Relaxed structures: I4/mmm TiAl3(101) on P42/mnm SnO2(100)

5 cells of TiAl3(101) on 6 of SnO2(100), with [10-1] along [010]; the film is strained by +1.5% and +0.8% in the plane and −0.4% along its normal. The learned potential PET-MAD placed the film on the substrate, for up to three pairs of terminations. DFT then relaxed up to 6 Å on each side of the interface, with the rest of the substrate held and the rest of the film rigid, and the same atoms of each slab alone.

The interface (60 Al, 96 O, 48 Sn and 20 Ti atoms), relaxed in r2SCAN+rVV10:
224
Lattice="0 9.5039 0 -9.6145 -4.7519 0 0 0 46.08" pbc="T T F"
O -6.41 -3.027 6.783
O -6.41 1.725 6.783
O -3.206 1.725 6.783
O -0.001 1.725 6.783
O -3.206 6.477 6.783
O -0.001 6.477 6.783
Sn -8.013 -2.431 7.818
Sn -8.013 2.321 7.818
Sn -4.808 2.321 7.818
Sn -1.603 2.321 7.818
Sn -4.808 7.073 7.818
Sn -1.603 7.073 7.818
O -6.41 -1.327 8.677
O -3.205 -1.327 8.677
O -6.41 3.425 8.677
O -3.205 3.425 8.677
O 0 3.425 8.677
O 0 8.177 8.677
O -8.013 -3.779 9.335
O -8.013 0.973 9.335
O -4.809 0.973 9.335
O -1.604 0.973 9.335
O -4.809 5.725 9.335
O -1.604 5.725 9.335
Sn -6.411 0.005 10.219
Sn -3.206 0.005 10.219
Sn -0.001 0.005 10.219
Sn -6.411 4.757 10.219
Sn -3.206 4.757 10.219
Sn -0.001 4.757 10.219
O -8.013 -0.93 11.127
O -4.809 -0.93 11.127
O -8.013 3.822 11.127
O -4.809 3.822 11.127
O -1.604 3.822 11.127
O -1.604 8.574 11.127
O -6.41 1.451 11.679
O -3.205 1.451 11.679
O 0 1.451 11.679
O -6.41 6.203 11.679
O -3.205 6.203 11.679
O 0 6.203 11.679
Sn -8.012 -2.376 12.591
Sn -4.807 -2.376 12.591
Sn -8.012 2.376 12.591
Sn -4.807 2.376 12.591
Sn -1.602 2.376 12.591
Sn -1.602 7.128 12.591
O -6.41 -1.452 13.515
O -3.205 -1.452 13.515
O -6.41 3.299 13.515
O -3.205 3.299 13.515
O 0 3.3 13.515
O 0 8.052 13.515
O -8.012 -3.828 14.044
O -8.012 0.924 14.044
O -4.807 0.923 14.044
O -1.602 0.923 14.044
O -4.807 5.676 14.044
O -1.602 5.675 14.044
Sn -6.41 0 14.967
Sn -3.205 0 14.967
Sn 0 0 14.967
Sn -6.41 4.752 14.967
Sn -3.205 4.752 14.967
Sn 0 4.752 14.967
O -8.012 -0.923 15.891
O -4.807 -0.924 15.891
O -8.012 3.828 15.891
O -4.807 3.828 15.891
O -1.602 3.828 15.891
O -1.602 8.58 15.891
O -6.41 1.452 16.42
O -3.205 1.452 16.42
O 0 1.452 16.42
O -6.41 6.204 16.42
O -3.205 6.204 16.42
O 0 6.204 16.42
Sn -8.012 -2.376 17.343
Sn -4.807 -2.376 17.343
Sn -8.012 2.376 17.343
Sn -4.807 2.376 17.343
Sn -1.602 2.376 17.343
Sn -1.602 7.128 17.343
O -6.41 -1.452 18.267
O -3.205 -1.452 18.267
O -6.41 3.299 18.267
O -3.205 3.299 18.267
O 0 3.3 18.267
O 0 8.052 18.267
O -8.012 -3.828 18.796
O -8.012 0.924 18.796
O -4.807 0.923 18.796
O -1.602 0.923 18.796
O -4.807 5.676 18.796
O -1.602 5.675 18.796
Sn -6.41 0 19.719
Sn -3.205 0 19.719
Sn 0 0 19.719
Sn -6.41 4.752 19.719
Sn -3.205 4.752 19.719
Sn 0 4.752 19.719
O -8.012 -0.911 20.665
O -4.809 -0.895 20.694
O -8.012 3.863 20.653
O -4.801 3.862 20.688
O -1.6 3.857 20.694
O -1.608 8.614 20.689
O -6.38 1.519 21.081
O -3.183 1.486 21.142
O -3.225 6.237 21.143
O -0.03 6.27 21.083
O -0.003 1.469 21.168
O -6.406 6.22 21.169
Sn -8.011 2.366 22.005
Sn -8.012 -2.375 22.103
Sn -4.792 2.351 22.075
Sn -1.592 2.364 22.113
Sn -4.816 7.116 22.114
Sn -1.618 7.104 22.076
O -9.602 -1.553 23.144
O -6.421 -1.554 23.144
O -3.208 -1.576 23.137
O -9.601 3.19 23.078
O -6.421 3.191 23.077
O -3.2 3.176 23.136
O -8.011 0.76 23.199
O -4.784 0.797 23.431
O -8.011 5.502 23.396
O -1.625 5.55 23.435
O -1.646 0.792 23.5
O -4.76 5.543 23.501
Sn -9.577 0.128 24.432
Sn -6.443 0.127 24.432
Sn -6.399 4.715 24.419
Sn -0.008 9.466 24.42
Sn -3.212 -0.047 24.527
Sn -3.195 4.702 24.527
O -5.161 3.232 25.607
O -1.263 7.997 25.6
O -5.3 -1.552 25.731
O -1.101 3.203 25.738
O -8.021 3.386 25.861
O -8.008 -2.106 25.965
Al -6.367 -2.808 26.42
Al -0.035 1.942 26.416
Al -8.014 1.769 26.551
Al -4.273 2.069 26.616
Al -2.136 6.828 26.615
Ti -4.337 -0.847 27.186
Ti -2.08 3.905 27.183
Ti -6.276 3.971 27.188
Ti -0.136 8.724 27.189
Ti -8.011 -0.755 27.413
Al -2.165 1.209 28.179
Al -4.248 5.962 28.18
Al -6.105 1.185 28.306
Al -0.309 5.937 28.304
Al -8.013 -3.632 28.438
Al -4.18 3.252 29.04
Al -2.233 8.001 29.038
Al -6.107 -1.614 29.104
Al -0.303 3.139 29.104
Al -8.013 3.126 29.154
Al -8.011 0.375 30.032
Al -4.141 0.395 29.956
Al -0.351 0.362 30.017
Al -6.06 5.116 30.016
Al -2.269 5.151 29.956
Ti -2.255 2.36 30.793
Ti -4.157 7.113 30.792
Ti -8.012 -2.397 30.858
Ti -6.069 2.353 30.857
Ti -0.344 7.105 30.856
Al -6.068 -0.419 31.714
Al -2.255 -0.427 31.716
Al -8.013 4.322 31.71
Al -4.153 4.326 31.713
Al -0.34 4.332 31.712
Al -8.012 1.559 32.573
Al -4.166 1.559 32.573
Al -0.32 1.559 32.573
Al -6.089 6.311 32.573
Al -2.243 6.311 32.573
Al -8.012 -1.212 33.436
Al -4.166 -1.212 33.436
Al -6.089 3.54 33.436
Al -2.243 3.54 33.436
Al -0.32 8.292 33.436
Ti -6.089 0.769 34.308
Ti -2.243 0.769 34.308
Ti -8.012 5.521 34.308
Ti -4.166 5.521 34.308
Ti -0.32 5.521 34.308
Al -6.091 -1.991 35.166
Al -8.014 2.761 35.166
Al -4.169 2.761 35.166
Al -0.323 2.761 35.166
Al -2.246 7.513 35.166
Al -8.013 -0.032 36.022
Al -4.167 -0.032 36.022
Al -0.322 -0.032 36.022
Al -6.09 4.72 36.022
Al -2.245 4.72 36.022
Al -8.014 -2.798 36.849
Al -6.092 1.954 36.849
Al -2.246 1.954 36.849
Al -4.169 6.706 36.849
Al -0.323 6.706 36.849
Ti -6.091 -0.799 37.791
Ti -2.245 -0.799 37.791
Ti -8.014 3.953 37.791
Ti -4.168 3.953 37.791
Ti -0.322 3.953 37.791
Al -8.015 1.086 38.61
Al -4.169 1.086 38.61
Al -0.323 1.086 38.61
Al -6.092 5.838 38.61
Al -2.246 5.838 38.61
Al -8.015 -1.987 39.348
Al -4.17 -1.987 39.348
Al -6.092 2.765 39.348
Al -2.247 2.765 39.348
Al -0.324 7.517 39.348

The strained slab of I4/mmm TiAl3(101) alone (60 Al and 20 Ti atoms), relaxed in r2SCAN+rVV10:
80
Lattice="0 9.5039 0 -9.6145 -4.7519 0 0 0 25.92" pbc="T T F"
Al -6.091 -2.72 6.551
Al -8.014 2.032 6.551
Al -4.168 2.032 6.551
Al -0.322 2.032 6.551
Al -2.246 6.784 6.551
Ti -8.017 -0.846 7.3
Ti -4.171 -0.846 7.3
Ti -6.094 3.906 7.3
Ti -2.248 3.906 7.3
Ti -0.326 8.658 7.3
Al -8.016 -3.612 8.156
Al -6.093 1.139 8.156
Al -2.247 1.139 8.156
Al -4.17 5.891 8.156
Al -0.324 5.891 8.156
Al -6.09 -1.585 9.066
Al -8.013 3.167 9.066
Al -4.167 3.167 9.066
Al -0.322 3.167 9.066
Al -2.245 7.919 9.066
Al -8.011 0.376 9.922
Al -4.166 0.376 9.922
Al -0.32 0.376 9.922
Al -6.089 5.128 9.922
Al -2.243 5.128 9.922
Ti -8.012 -2.397 10.802
Ti -6.09 2.354 10.802
Ti -2.244 2.354 10.802
Ti -4.167 7.106 10.802
Ti -0.321 7.106 10.802
Al -6.088 -0.412 11.675
Al -2.242 -0.412 11.675
Al -8.011 4.339 11.675
Al -4.165 4.34 11.675
Al -0.319 4.339 11.675
Al -8.011 1.566 12.538
Al -4.165 1.566 12.538
Al -0.319 1.566 12.538
Al -6.088 6.318 12.538
Al -2.242 6.318 12.538
Al -8.011 -1.204 13.401
Al -4.165 -1.204 13.401
Al -6.088 3.547 13.401
Al -2.242 3.547 13.401
Al -0.319 8.299 13.401
Ti -6.088 0.776 14.273
Ti -2.242 0.776 14.273
Ti -8.011 5.528 14.273
Ti -4.165 5.528 14.273
Ti -0.319 5.528 14.273
Al -6.09 -1.984 15.131
Al -8.013 2.768 15.131
Al -4.168 2.768 15.131
Al -0.322 2.768 15.131
Al -2.245 7.52 15.131
Al -8.012 -0.024 15.987
Al -4.167 -0.024 15.987
Al -0.321 -0.024 15.987
Al -6.089 4.728 15.987
Al -2.244 4.728 15.987
Al -8.014 -2.79 16.814
Al -6.091 1.961 16.814
Al -2.245 1.961 16.814
Al -4.168 6.713 16.814
Al -0.322 6.713 16.814
Ti -6.09 -0.791 17.755
Ti -2.244 -0.791 17.755
Ti -8.013 3.96 17.755
Ti -4.167 3.961 17.755
Ti -0.321 3.961 17.755
Al -8.014 1.094 18.575
Al -4.168 1.094 18.575
Al -0.322 1.093 18.575
Al -6.091 5.846 18.575
Al -2.245 5.845 18.575
Al -8.014 -1.979 19.313
Al -4.169 -1.979 19.313
Al -6.091 2.773 19.313
Al -2.246 2.773 19.313
Al -0.323 7.525 19.313

The interface (60 Al, 96 O, 48 Sn and 20 Ti atoms), relaxed in r2SCAN+rVV10:
224
Lattice="0 9.5039 0 -9.6145 -4.7519 0 0 0 48" pbc="T T F"
O -6.41 -3.027 7.332
O -6.41 1.725 7.332
O -3.206 1.725 7.332
O -0.001 1.725 7.332
O -3.206 6.477 7.332
O -0.001 6.477 7.332
Sn -8.013 -2.431 8.366
Sn -8.013 2.321 8.366
Sn -4.808 2.321 8.366
Sn -1.603 2.321 8.366
Sn -4.808 7.073 8.366
Sn -1.603 7.073 8.366
O -6.41 -1.327 9.225
O -3.205 -1.327 9.225
O -6.41 3.425 9.225
O -3.205 3.425 9.225
O 0 3.425 9.225
O 0 8.177 9.225
O -8.013 -3.779 9.883
O -8.013 0.973 9.883
O -4.809 0.973 9.883
O -1.604 0.973 9.883
O -4.809 5.725 9.883
O -1.604 5.725 9.883
Sn -6.411 0.005 10.768
Sn -3.206 0.005 10.768
Sn -0.001 0.005 10.768
Sn -6.411 4.757 10.768
Sn -3.206 4.757 10.768
Sn -0.001 4.757 10.768
O -8.013 -0.93 11.676
O -4.809 -0.93 11.676
O -8.013 3.822 11.676
O -4.809 3.822 11.676
O -1.604 3.822 11.676
O -1.604 8.574 11.676
O -6.41 1.451 12.227
O -3.205 1.451 12.227
O 0 1.451 12.227
O -6.41 6.203 12.227
O -3.205 6.203 12.227
O 0 6.203 12.227
Sn -8.012 -2.376 13.14
Sn -4.807 -2.376 13.14
Sn -8.012 2.376 13.14
Sn -4.807 2.376 13.14
Sn -1.602 2.376 13.14
Sn -1.602 7.128 13.14
O -6.41 -1.452 14.063
O -3.205 -1.452 14.063
O -6.41 3.299 14.063
O -3.205 3.299 14.063
O 0 3.3 14.063
O 0 8.052 14.063
O -8.012 -3.828 14.592
O -8.012 0.924 14.592
O -4.807 0.923 14.592
O -1.602 0.923 14.592
O -4.807 5.676 14.592
O -1.602 5.675 14.592
Sn -6.41 0 15.516
Sn -3.205 0 15.516
Sn 0 0 15.516
Sn -6.41 4.752 15.516
Sn -3.205 4.752 15.516
Sn 0 4.752 15.516
O -8.012 -0.923 16.439
O -4.807 -0.924 16.439
O -8.012 3.828 16.439
O -4.807 3.828 16.439
O -1.602 3.828 16.439
O -1.602 8.58 16.439
O -6.41 1.452 16.968
O -3.205 1.452 16.968
O 0 1.452 16.968
O -6.41 6.204 16.968
O -3.205 6.204 16.968
O 0 6.204 16.968
Sn -8.012 -2.376 17.892
Sn -4.807 -2.376 17.892
Sn -8.012 2.376 17.892
Sn -4.807 2.376 17.892
Sn -1.602 2.376 17.892
Sn -1.602 7.128 17.892
O -6.41 -1.452 18.815
O -3.205 -1.452 18.815
O -6.41 3.299 18.815
O -3.205 3.299 18.815
O 0 3.3 18.815
O 0 8.052 18.815
O -8.012 -3.828 19.344
O -8.012 0.924 19.344
O -4.807 0.923 19.344
O -1.602 0.923 19.344
O -4.807 5.676 19.344
O -1.602 5.675 19.344
Sn -6.41 0 20.268
Sn -3.205 0 20.268
Sn 0 0 20.268
Sn -6.41 4.752 20.268
Sn -3.205 4.752 20.268
Sn 0 4.752 20.268
O -8.014 -0.902 21.219
O -4.812 -0.901 21.221
O -8.016 3.842 21.229
O -4.808 3.85 21.216
O -1.6 3.851 21.219
O -1.603 8.595 21.227
O -6.415 1.456 21.734
O -3.193 1.451 21.733
O -3.218 6.206 21.734
O -0.006 6.198 21.75
O -0.001 1.444 21.757
O -6.423 6.188 21.758
Sn -8.022 -2.352 22.643
Sn -4.82 -2.366 22.629
Sn -8.017 2.366 22.644
Sn -4.801 2.382 22.614
Sn -1.599 2.394 22.638
Sn -1.613 7.118 22.639
O -6.423 -1.466 23.622
O -3.217 -1.448 23.601
O -6.408 3.303 23.608
O -3.201 3.3 23.599
O -0.004 3.294 23.639
O -0.01 8.043 23.637
O -4.814 0.991 24.107
O -8.024 -3.771 24.175
O -8.02 0.984 24.172
O -1.617 0.983 24.168
O -1.636 5.742 24.168
O -4.786 5.752 24.163
Sn -3.246 0.015 25.006
Sn -0.018 0.022 25.037
Sn -6.391 4.791 24.986
Sn -6.401 0.015 25.086
Sn -3.207 4.723 25.093
Sn -0.025 4.775 25.113
Al -8.011 -0.009 27.624
Al -3.864 0.374 27.738
Al -6.182 4.752 27.745
Al -0.599 0.357 27.799
O -2.225 1.264 27.847
O -4.906 1.822 27.813
Al -2.18 5.103 27.845
O -3.328 6.506 27.773
O -9.212 -2.899 27.853
O -6.228 -3.024 28.085
O -8.043 1.693 28.093
Al -2.177 7.689 28.575
Al -4.265 3.257 28.728
Al -6.06 -1.387 28.757
Al -8.095 3.339 28.794
Al -0.248 3.258 28.791
Ti -7.978 -3.47 29.448
Ti -6.163 1.289 29.421
Ti -4.349 5.997 29.439
Ti -0.139 5.974 29.497
Ti -2.253 1.343 29.778
Al -4.105 -0.722 30.391
Al -2.273 4.027 30.416
Al -0.377 8.789 30.439
Al -7.982 -0.748 30.51
Al -6.145 4.006 30.497
Al -2.256 6.77 31.212
Al -6.118 -2.676 31.343
Al -4.27 2.084 31.3
Al -0.26 2.083 31.335
Al -8.013 2.063 31.354
Al -6.08 0.069 32.183
Al -2.27 0.062 32.23
Al -8.052 4.826 32.188
Al -4.191 4.832 32.177
Al -0.337 4.827 32.179
Ti -4.163 -1.918 33.036
Ti -2.272 2.828 33.005
Ti -0.36 7.587 33.031
Ti -8.016 -1.896 33.082
Ti -6.113 2.856 33.072
Al -8.031 0.862 33.923
Al -4.185 0.862 33.923
Al -0.339 0.862 33.923
Al -6.108 5.614 33.923
Al -2.262 5.614 33.923
Al -6.108 -1.119 34.786
Al -8.031 3.633 34.786
Al -4.185 3.633 34.786
Al -0.339 3.633 34.786
Al -2.262 8.385 34.786
Al -8.031 -3.101 35.648
Al -6.108 1.651 35.648
Al -2.262 1.651 35.648
Al -4.185 6.403 35.648
Al -0.339 6.403 35.648
Ti -8.031 -0.341 36.507
Ti -4.185 -0.341 36.507
Ti -6.108 4.411 36.507
Ti -2.263 4.411 36.507
Ti -0.34 9.163 36.507
Al -6.111 -2.326 37.383
Al -8.034 2.426 37.383
Al -4.188 2.426 37.383
Al -0.342 2.426 37.383
Al -2.265 7.178 37.383
Al -6.108 0.452 38.206
Al -2.262 0.452 38.206
Al -8.031 5.204 38.206
Al -4.185 5.204 38.206
Al -0.339 5.204 38.206
Al -8.03 -1.585 39.148
Al -4.184 -1.585 39.148
Al -6.107 3.167 39.148
Al -2.261 3.167 39.148
Al -0.339 7.919 39.148
Ti -8.032 1.202 39.952
Ti -4.186 1.202 39.952
Ti -0.34 1.202 39.952
Ti -6.109 5.954 39.952
Ti -2.263 5.954 39.952
Al -6.109 -0.673 40.727
Al -2.263 -0.673 40.727
Al -8.032 4.079 40.727
Al -4.186 4.079 40.727
Al -0.34 4.079 40.727

The strained slab of I4/mmm TiAl3(101) alone (60 Al and 20 Ti atoms), relaxed in r2SCAN+rVV10:
80
Lattice="0 9.5039 0 -9.6145 -4.7519 0 0 0 25.92" pbc="T T F"
Al -8.04 0.091 6.593
Al -4.194 0.085 6.592
Al -0.348 0.088 6.592
Al -6.118 4.839 6.593
Al -2.271 4.837 6.592
Al -6.12 -1.587 7.308
Al -8.041 3.164 7.308
Al -4.196 3.165 7.308
Al -0.348 3.164 7.308
Al -2.271 7.917 7.308
Ti -8.039 -3.481 8.131
Ti -6.115 1.271 8.131
Ti -2.271 1.272 8.13
Ti -4.193 6.024 8.13
Ti -0.348 6.023 8.131
Al -8.042 -0.731 9.083
Al -4.196 -0.731 9.083
Al -6.119 4.021 9.083
Al -2.273 4.021 9.083
Al -0.35 8.773 9.083
Al -6.119 -2.72 9.904
Al -8.042 2.031 9.904
Al -4.196 2.032 9.904
Al -0.351 2.031 9.904
Al -2.274 6.783 9.904
Al -6.12 0.08 10.773
Al -2.274 0.08 10.773
Al -8.043 4.832 10.773
Al -4.197 4.832 10.773
Al -0.351 4.832 10.773
Ti -8.043 -1.908 11.638
Ti -4.197 -1.908 11.638
Ti -6.12 2.844 11.638
Ti -2.274 2.844 11.638
Ti -0.351 7.596 11.638
Al -8.043 0.867 12.512
Al -4.197 0.867 12.512
Al -0.351 0.867 12.512
Al -6.12 5.619 12.512
Al -2.274 5.619 12.512
Al -6.12 -1.114 13.375
Al -2.274 -1.114 13.375
Al -8.043 3.638 13.375
Al -4.197 3.638 13.375
Al -0.351 3.638 13.375
Al -8.043 -3.096 14.237
Al -6.12 1.656 14.237
Al -2.274 1.656 14.237
Al -4.197 6.408 14.237
Al -0.351 6.408 14.237
Ti -8.043 -0.336 15.096
Ti -4.197 -0.336 15.096
Ti -6.12 4.416 15.096
Ti -2.274 4.416 15.096
Ti -0.351 9.168 15.096
Al -6.122 -2.321 15.972
Al -8.045 2.431 15.972
Al -4.199 2.431 15.972
Al -0.354 2.431 15.972
Al -2.277 7.183 15.972
Al -6.119 0.457 16.795
Al -2.273 0.457 16.795
Al -8.042 5.209 16.795
Al -4.196 5.209 16.795
Al -0.351 5.209 16.795
Al -8.042 -1.58 17.737
Al -4.196 -1.58 17.737
Al -6.119 3.172 17.737
Al -2.273 3.172 17.737
Al -0.35 7.924 17.737
Ti -8.044 1.207 18.541
Ti -4.198 1.207 18.541
Ti -0.352 1.207 18.541
Ti -6.121 5.959 18.541
Ti -2.275 5.959 18.541
Al -6.12 -0.668 19.316
Al -2.275 -0.668 19.316
Al -8.043 4.084 19.316
Al -4.198 4.084 19.316
Al -0.352 4.084 19.316
